Relaxed structures: amorphous Ta58Bi34Si8 oxide

A learned potential made each cell by melting and quenching, and DFT then relaxed it at 0 K.

A cell of the glass, with its volume free (Bi11O70Si3Ta19), relaxed in r2SCAN+rVV10:
103
Lattice="11.7615 0 0 0 11.7615 0 0 0 11.7615" pbc="T T T"
O 10.457 4.504 0.182
O 3.316 4.99 0.237
O 1.349 11.282 0.181
O 5.251 3.174 0.264
O 11.16 9.196 0.333
Bi 11.231 7.126 0.55
O 7.833 3.764 0.82
O 8.915 7.693 0.763
O 6.247 6.448 0.97
O 9.846 2.066 1.14
Si 3.964 3.792 1.086
Ta 0.398 10.387 1.445
O 7.92 0.082 1.545
O 3 2.552 1.45
O 10.72 11.535 1.616
Ta 9.517 3.98 1.775
Ta 7.56 7.147 1.99
O 7.086 9.075 2.341
O 5.359 11.476 2.323
O 8.822 5.639 2.376
O 4.616 4.412 2.486
Ta 9.338 0.851 2.572
O 0.774 8.711 2.618
Bi 3.511 0.847 2.687
O 11.238 4.091 2.82
O 1.342 11.395 2.934
Ta 6.945 10.874 3.058
O 9.254 2.777 3.464
O 9.07 10.741 3.501
O 2.21 4.473 3.671
O 7.628 1.023 3.849
O 10.961 1.086 3.881
O 7.07 6.804 3.911
Ta 4.037 4.106 4.248
O 4.329 2.28 4.285
Ta 11.151 3.065 4.401
Ta 0.754 8.431 4.489
Ta 0.937 0.241 4.729
O 1.594 6.754 4.665
O 11.534 10.264 4.707
O 6.334 10.678 4.849
O 2.8 0.173 4.939
O 1.039 2.197 4.892
Si 1.648 5.174 5.036
O 7.353 3.636 5.077
O 5.287 5.167 5.167
Ta 7.302 5.522 5.277
O 10.989 7.731 5.32
O 8.412 8.906 5.417
Ta 9.651 10.26 5.384
Ta 8.251 1.976 5.45
O 0.143 4.685 5.496
O 9.201 5.585 5.53
O 2.108 9.289 5.485
O 9.05 0.192 5.83
O 9.982 2.762 5.931
Bi 6.336 8.743 5.912
O 2.861 4.708 6.013
Bi 4.667 0.412 6.285
O 4.451 10.021 6.549
O 0.64 0.059 6.69
Ta 10.508 6.361 6.735
O 3.667 7.565 6.669
Si 3.134 9.073 6.751
O 6.86 6.349 6.909
O 7.3 1.837 7.047
O 10.274 9.98 7.187
Bi 4.536 5.928 7.668
O 0.481 6.754 7.741
O 9.399 7.354 7.671
O 3.186 0.553 7.852
O 10.345 4.781 8.017
O 6.995 9.222 7.974
Bi 0.033 2.944 8.056
O 2.41 9.648 8.075
O 5.89 11.756 8.108
Ta 1.571 11.453 8.25
O 9.139 0.302 8.407
Ta 7.402 0.847 8.834
O 5.258 7.511 9.034
Ta 10.187 10.509 9.008
Bi 7.603 7.428 9.157
O 0.269 10.366 9.246
O 0.881 1.204 9.279
O 2.985 6.096 9.271
Bi 5.521 9.883 9.438
Ta 1.129 6.283 9.463
O 0.662 4.435 9.602
O 10.426 2.73 9.712
O 9.247 9.107 9.803
O 7.029 2.404 9.874
Ta 10.119 4.662 10.02
O 8.298 4.849 10.162
O 5.676 5.19 10.245
O 10.807 6.469 10.205
O 7.193 11.302 10.226
O 10.144 11.591 10.694
O 6.747 8.754 10.852
Ta 6.723 3.833 11.054
O 1.321 7.253 11.063
Bi 4.386 6.643 11.16
Bi 11.516 1.269 11.311
Bi 8.437 9.917 11.709

A cell of the glass, with its volume free (Bi11O68Si2Ta19), relaxed in r2SCAN+rVV10:
100
Lattice="11.3686 0 0 0 11.3686 0 0 0 11.3686" pbc="T T T"
Ta 8.17 7.497 0.05
O 11.293 10.599 0.081
O 10.693 3.587 0.222
Ta 4.865 0.893 0.339
O 9.718 8.534 0.274
Bi 0.28 1.498 0.631
O 7.053 9.083 0.573
O 8.117 3.686 0.685
O 2.874 6.479 1.004
Si 10.919 9.33 1
O 0.823 8.351 1.13
O 4.805 10.322 1.094
O 9.608 1.286 1.245
Bi 0.063 5.895 1.193
Bi 3.522 4.24 1.475
O 7.415 6.602 1.511
Bi 2.955 8.541 1.672
Si 6.012 9.452 1.789
Ta 9.304 3.029 2.011
O 5.171 1.4 2.135
O 5.314 8.017 2.236
O 1.581 4.702 2.398
O 9.954 4.831 2.54
O 10.364 9.809 2.461
O 2.776 2.564 2.816
O 11.173 2.677 2.793
O 5.018 5.25 3.024
O 10.564 7.102 2.966
Ta 6.322 6.497 3.14
O 6.603 10.19 3.054
O 8.157 2.693 3.436
Bi 8.306 0 3.598
O 2.784 10.92 3.689
Ta 1.256 3.377 3.887
Bi 4.111 1.336 3.999
O 7.936 5.692 4.005
O 1.223 8.521 3.969
Ta 10.652 8.783 4.095
Ta 9.823 5.699 4.311
O 8.812 9.475 4.658
O 1.082 1.69 4.757
O 0.187 4.73 4.849
O 6.214 7.464 4.751
O 11.343 10.359 5.048
O 6.87 0.863 5.113
Ta 2.051 9.893 5.076
O 9.556 1.145 5.241
O 2.786 3.734 5.202
O 5.481 3.266 5.274
O 9.994 7.373 5.289
O 3.76 8.996 5.337
Bi 7.666 2.923 5.596
Ta 11.211 0.932 6.026
O 9.413 4.81 6.039
O 3.823 6.15 6.134
Bi 7.696 8.14 6.061
O 6.427 9.774 6.205
Ta 4.233 4.251 6.308
O 1.774 11.271 6.422
O 4.475 0.633 6.745
O 1.77 8.499 6.717
Ta 6.216 0.115 6.824
O 11.178 2.634 6.925
Ta 3.77 7.89 6.881
Ta 11.06 4.588 7.19
O 5.976 4.999 7.237
O 11.284 6.551 7.388
O 10.658 0.016 7.637
O 7.432 1.51 7.631
O 1.516 4.565 7.756
O 5.512 7.557 7.82
O 3.929 3.362 7.93
O 3.993 9.599 8.032
Bi 2.867 0.017 8.338
Ta 0.733 7.922 8.345
O 2.798 7.193 8.491
O 6.505 10.877 8.7
Ta 6.154 5.928 8.836
O 10.516 8.853 8.778
O 10.248 4.468 8.851
O 1.356 9.895 9.044
Bi 2.184 3.172 9.18
Ta 10.964 10.747 9.37
Ta 7.779 0.886 9.473
O 7.447 4.733 9.566
O 8.89 2.35 9.746
O 0.358 1.119 9.821
O 7.293 7.347 9.752
Bi 5.237 9.304 9.796
O 4.649 5.84 9.921
O 9.04 10.961 9.858
O 0.943 6.997 10.06
O 4.191 11.174 10.207
Ta 9.098 4.149 10.419
Ta 2.806 6.574 10.362
O 2.336 4.69 10.707
O 6.555 1.208 10.909
O 3.425 8.371 10.891
O 9.383 5.993 11.106
O 3.63 2.208 11.299

A cell of the glass, with its volume free (Bi11O70Si3Ta19), relaxed in r2SCAN+rVV10:
103
Lattice="11.4414 0 0 0 11.4414 0 0 0 11.4414" pbc="T T T"
Ta 1.69 2.425 0.191
O 7.244 4.338 0.193
O 9.939 5.744 0.625
Ta 8.033 6.035 0.629
Ta 2.793 9.105 0.629
O 3.402 2.018 0.707
O 6.146 6.825 0.752
O 8.409 7.957 0.926
Bi 6.483 8.99 0.881
Bi 10.49 8.71 0.973
Bi 4.205 5.779 1.119
O 1.542 3.999 1.317
Ta 11.128 4.525 1.449
O 2.89 10.821 1.487
O 0.952 1.225 1.794
Bi 5.214 1.936 1.835
O 4.273 8.492 1.842
Bi 9.724 1.019 1.916
O 5.139 4.065 2.107
O 1.454 8.433 2.059
O 7.783 2.031 2.255
O 9.961 3.401 2.335
O 8.757 10.456 2.29
Si 2.003 0.236 2.546
O 7.962 5.301 2.535
O 0.12 5.742 2.804
O 6.701 8.67 3.135
O 9.869 8.052 3.174
Ta 8.036 3.611 3.317
O 4.698 6.381 3.317
O 3.083 1.031 3.459
O 1.261 10.55 3.514
Si 1.488 8.921 3.632
Ta 4.832 8.571 3.751
O 3.266 3.747 3.916
Ta 8.612 9.388 3.898
O 10.064 1.345 3.984
O 4.606 10.394 4.059
O 6.327 3.244 4.152
Ta 4.976 4.732 4.201
O 2.914 8.406 4.223
Bi 10.701 6.518 4.551
O 0.572 8.239 4.812
O 9.07 3.777 4.88
O 9.887 10.252 4.886
O 6.555 5.53 5.134
Ta 3.711 0.354 5.202
O 8.485 7.748 5.215
O 7.324 10.205 5.217
O 0.442 3.117 5.315
Ta 2.277 3.885 5.536
O 1.36 5.584 5.469
O 5.201 7.86 5.487
Ta 10.294 2.182 5.621
O 4.02 5.024 5.846
O 2.808 1.936 5.921
O 5.414 0.693 5.969
O 8.244 1.498 5.993
Ta 6.93 7.195 6.036
O 2.625 10.75 6.207
Bi 2.437 7.315 6.416
Ta 7.174 0.111 6.547
O 11.214 0.699 6.542
Bi 10.544 9.965 6.925
Bi 7.544 3.801 7.007
O 9.648 3.23 7.291
O 6.839 8.572 7.407
O 2.475 3.828 7.486
O 7.479 6.059 7.511
O 0.631 7.362 7.709
O 8.723 10.77 7.731
Bi 1.609 0.897 7.77
O 3.245 8.786 8.096
O 6.61 0.611 8.331
O 9.378 7.987 8.311
O 0.384 2.559 8.481
O 5.221 3.493 8.512
O 3.234 6.16 8.657
O 0.302 10.737 8.761
Ta 3.537 4.314 8.929
Ta 10.79 6.938 8.978
Ta 7.462 7.695 8.996
O 10.504 5.113 9.084
Ta 10.315 3.14 9.25
O 7.862 3.532 9.164
O 5.623 7.23 9.411
Ta 3.869 7.882 9.519
O 9.531 1.531 9.737
Bi 8.045 11.428 9.761
O 2.402 3.432 10.124
O 8.198 6.354 10.175
O 7.449 9.145 10.158
Ta 6.293 3.473 10.253
Si 0.345 10.892 10.378
O 1.098 0.887 10.578
O 4.762 4.672 10.644
O 11.18 7.63 10.615
O 4.232 9.386 10.763
O 1.344 9.766 11.012
O 2.766 7.354 11.076
O 10.359 10.642 11.125
O 6.067 1.885 11.185
O 11.14 3.315 11.159

A cell of the glass, with its volume free (Bi11O68Si2Ta19), relaxed in r2SCAN+rVV10:
100
Lattice="11.2047 0 0 0 11.2047 0 0 0 11.2047" pbc="T T T"
O 5.707 5.859 0.053
Ta 10.177 4.193 0.186
O 7.935 11.146 0.399
O 0.402 5.324 0.6
Ta 7.091 1.627 0.673
O 5.561 8.778 0.745
Bi 3.07 1.152 0.759
O 8.705 5.104 0.834
Bi 7.385 6.815 0.941
O 5.322 1.082 0.983
O 3.048 3.337 1.118
O 9.846 9.546 1.059
O 2.176 7.213 1.214
O 10.657 3.289 1.883
O 1.32 9.63 2.238
O 7.5 2.385 2.351
Bi 5.368 10.03 2.634
Ta 10.317 9.315 2.905
O 1.315 1.431 2.958
O 6.844 6.695 3.004
Ta 2.087 7.865 2.992
O 3.539 11.149 2.993
Bi 3.914 3.715 3.057
O 4.241 5.804 3.056
O 4.048 8.316 3.119
O 11.154 7.695 3.213
Ta 0.227 2.93 3.47
O 1.895 4.072 3.577
Ta 1.805 10.877 3.768
O 8.778 9.075 3.9
O 10.986 10.669 4.032
O 7.676 0.379 4.116
Ta 5.324 6.939 4.114
O 9.906 2.025 4.204
O 8.293 4.232 4.157
Ta 7.835 2.451 4.307
O 2 6.554 4.303
O 10.919 4.696 4.386
O 6.253 8.853 4.392
O 2.012 9.148 4.635
Bi 9.253 5.909 4.946
O 6.152 2.915 5.068
O 3.784 2.442 5.282
O 5.812 5.504 5.314
Ta 7.483 10.108 5.26
Ta 1.42 5.091 5.41
O 1.834 0.385 5.555
O 1.038 2.894 5.609
O 3.3 4.837 5.736
O 5.902 0.061 5.841
O 4.593 7.63 5.918
O 0.061 6.526 6.057
Bi 10.214 0.955 6.204
O 8.376 2.108 6.239
Ta 4.992 3.978 6.187
O 9.079 10.272 6.312
Ta 2.444 1.938 6.486
Bi 0.494 8.7 6.505
O 9.314 5.083 6.982
O 6.788 9.49 7.144
O 2.113 7.499 7.184
O 1.103 4.722 7.345
O 3.598 0.442 7.398
Ta 3.886 7.564 7.611
Ta 5.468 10.946 7.628
O 3.728 3.032 7.693
O 6.163 4.128 7.692
O 4.301 5.766 8.082
Ta 10.95 5.814 8.097
O 10.308 7.669 8.081
O 4.085 9.5 8.141
O 1.386 1.33 8.179
O 10.124 1.993 8.216
Bi 8.325 3.445 8.192
O 5.807 1.532 8.337
Bi 8.003 7.972 8.348
O 1.299 9.72 8.404
Si 4.607 2.466 8.983
Ta 2.472 11.031 8.956
O 5.732 7.599 9.069
O 7.557 5.772 9.165
Ta 5.737 5.451 9.403
O 10.05 4.732 9.451
O 0.968 6.377 9.495
O 5.997 10.35 9.504
O 3.643 1.458 9.83
Ta 11.04 1.511 9.799
O 3.359 7.703 9.818
O 4.822 3.774 9.9
O 10.023 11.003 9.975
O 8.393 8.844 10.24
Ta 4.886 9.02 10.233
O 0.825 3.106 10.409
O 1.307 0.382 10.485
O 7.141 2.792 10.518
Bi 1.416 8.169 10.604
O 3.34 10.164 10.596
Bi 2.201 4.741 10.812
O 9.708 2.296 10.936
Si 9.057 10.157 10.949

A cell of the glass, with its volume free (Bi11O70Si3Ta19), relaxed in r2SCAN+rVV10:
103
Lattice="11.4378 0 0 0 11.4378 0 0 0 11.4378" pbc="T T T"
O 6.009 1.332 0.041
O 10.598 3.237 0.145
O 2.227 2.944 0.22
Bi 10.163 1.025 0.285
O 4.982 7.76 0.429
O 3.457 5.243 0.513
O 8.904 5.729 0.576
Ta 5.903 9.496 0.713
O 7.433 8.152 0.928
O 1.324 10.862 0.899
Ta 9.123 3.884 0.975
Ta 0.814 6.884 0.981
O 8.439 2.058 1.444
Bi 9.216 9.162 1.419
O 4.333 10.287 1.398
O 1.031 5.188 1.683
Ta 4.213 6.62 1.738
O 2.389 7.601 1.74
Ta 2.522 3.81 1.83
O 10.719 7.531 1.789
O 7.074 10.59 1.857
O 5.788 5.468 2.044
Bi 6.453 1.239 2.234
O 4.274 2.995 2.246
Bi 2.5 9.99 2.547
O 9.87 4.145 2.689
O 3.393 5.243 3.008
O 1.308 3.078 3.127
O 4.595 7.681 3.279
Ta 5.155 4.247 3.527
O 8.906 9.161 3.578
O 11.333 10.48 3.765
O 6.841 3.436 3.858
O 2.337 0.288 4.047
O 5.056 0.33 4.049
Ta 11.119 3.568 4.008
O 10.814 1.715 4.318
O 11.276 5.588 4.398
Si 10.23 9.549 4.549
O 7.699 1.127 4.691
Bi 9.363 6.501 4.745
O 4.192 3.061 4.848
O 5.149 5.546 4.936
O 10.744 8.101 5.048
O 2.9 8.757 5.021
Ta 0.656 0.428 5.079
O 9.34 3.883 5.104
Ta 4.044 7.222 5.11
Bi 7.413 10.506 5.083
Ta 3.918 1.154 5.214
O 2.313 6.163 5.182
Ta 7.898 2.857 5.539
O 9.469 10.483 5.645
O 0.458 3.799 5.833
O 5.528 8.328 5.819
O 2.022 1.74 5.864
Ta 0.821 5.809 6.179
O 0.832 10.394 6.194
O 6.914 4.04 6.588
O 5.171 1.768 6.7
O 3.735 11.227 6.661
O 10.119 6.102 6.753
O 7.782 7.44 6.769
O 11.373 1.237 6.883
O 3.892 6.743 7.027
Bi 2.479 9.445 7.017
Bi 4.891 3.941 7.117
Si 6.455 8.345 7.146
O 8.743 2.088 7.167
Ta 1.235 2.794 7.399
O 1.069 7.317 7.353
O 6.933 9.895 7.384
O 1.652 4.731 7.634
Ta 10.029 1.386 8.303
Ta 9.007 6.86 8.254
O 9.408 11.034 8.337
O 2.835 2.381 8.352
O 5.646 7.852 8.487
Bi 4.47 0.756 8.57
Si 4.29 6.925 8.582
O 11.337 2.842 8.734
O 0.757 9.438 8.848
O 6.936 0.599 9.008
O 5.602 2.929 9.125
O 8.051 5.601 9.134
O 10.604 7.011 9.242
O 8.355 8.443 9.161
O 4.639 5.501 9.257
Ta 0.98 7.589 9.293
O 2.983 7.585 9.295
Ta 7.911 10.341 9.305
O 2.827 10.934 9.738
O 11.399 0.434 9.945
O 8.986 1.863 9.99
Bi 2.663 4.444 10.089
Ta 6.949 2.195 10.178
O 6.202 9.969 10.405
Ta 1.223 10.529 10.456
O 1.124 6.076 10.616
O 8.799 10.708 10.932
Bi 7.026 6.032 11.083
O 0.869 8.555 11.092
O 7.399 3.805 11.241

A cell of the glass, with its volume free (Bi11O70Si3Ta19), relaxed in r2SCAN+rVV10:
103
Lattice="11.5163 0 0 0 11.5163 0 0 0 11.5163" pbc="T T T"
Ta 6.662 2.962 0.081
O 8.716 6.51 0.095
O 1.782 8.879 0.136
O 10.333 8.74 0.192
O 4.783 2.097 0.312
O 10.368 4.226 0.255
Si 2.82 7.682 0.399
O 1.703 1.305 0.476
Ta 2.992 2.861 0.548
O 3.594 11.162 0.456
Ta 0.567 5.32 0.61
Ta 1.722 10.773 0.561
O 11.231 11.15 0.726
O 8.311 2.423 1.025
O 5.653 9.865 1.029
Si 5.279 4.997 1.155
O 3.722 4.502 1.276
Ta 9.561 10.359 1.264
O 8.087 8.869 1.475
O 5.482 6.555 1.618
O 6.093 0.582 1.725
O 11.085 6.638 1.698
O 6.292 3.898 1.844
Ta 9.295 7.352 1.831
O 3.116 7.624 1.994
O 10.989 2.003 2.119
O 1.107 4.605 2.229
O 2.997 2.194 2.421
O 1.607 10.281 2.406
O 9.095 0.1 2.625
Ta 9.136 2.076 2.62
O 10.232 8.953 2.71
Ta 5.565 10.753 2.948
O 9.753 3.887 3.23
Bi 0.806 8.443 3.196
O 8.579 6.53 3.281
Ta 4.465 7.269 3.396
O 5.454 8.848 3.561
O 4.011 11.424 3.682
O 7.902 2.226 4.061
Bi 0.307 3.874 4.052
Ta 3.395 1.872 4.185
O 5.285 5.873 4.259
O 6.652 11.246 4.386
Bi 8.172 4.693 4.622
O 0.79 5.938 4.56
O 3.025 7.472 4.634
O 3.065 3.67 4.792
O 5.18 2.038 4.904
O 2.007 1.014 5.12
O 0.262 9.427 5.143
Bi 8.236 10.087 5.483
Ta 6.955 1.562 5.742
O 10.131 4.248 5.724
Bi 2.441 10.566 5.832
Bi 4.808 4.272 5.96
O 8.553 0.516 6.091
Ta 1.873 6.395 6.057
O 7.197 3.218 6.431
O 8.355 5.77 6.612
O 10.485 7.26 6.694
O 3.507 5.827 6.847
Ta 11.275 8.938 6.939
O 1.615 7.988 6.974
Ta 10.211 5.344 7.241
O 0.658 5.37 7.163
O 6.759 9.803 7.161
O 9.619 9.83 7.207
O 3.626 0.086 7.315
O 6.118 0.731 7.297
O 3.861 2.951 7.433
O 0.868 10.639 7.427
Bi 7.575 7.593 7.771
O 4.223 9.145 7.869
Ta 5.263 10.727 8.149
O 1.357 1.448 8.444
Ta 3.239 1.737 8.609
Si 0.67 0 8.823
O 10.136 4.182 8.785
Bi 3.856 7.281 8.799
O 11.388 8.711 8.942
O 9.154 6.472 8.963
O 5.948 7.011 8.985
Bi 8.6 11.075 9.119
O 10.638 0.219 9.234
O 8.545 8.851 9.526
O 4.467 0.505 9.564
O 6.021 10.224 9.954
O 3.216 2.833 10.104
Ta 10.205 7.901 10.08
O 1.492 10.939 10.076
O 7.906 3.809 10.354
Ta 9.349 4.967 10.362
O 11.115 6.239 10.48
O 6.764 1.284 10.651
O 4.141 7.895 10.978
O 5.684 4.645 11.123
O 1.282 3.672 11.348
O 8.663 11.005 11.305
Ta 5.386 0.059 11.406
Bi 6.383 8.176 11.428
Bi 11.234 1.942 11.506
O 2.073 6.318 11.477
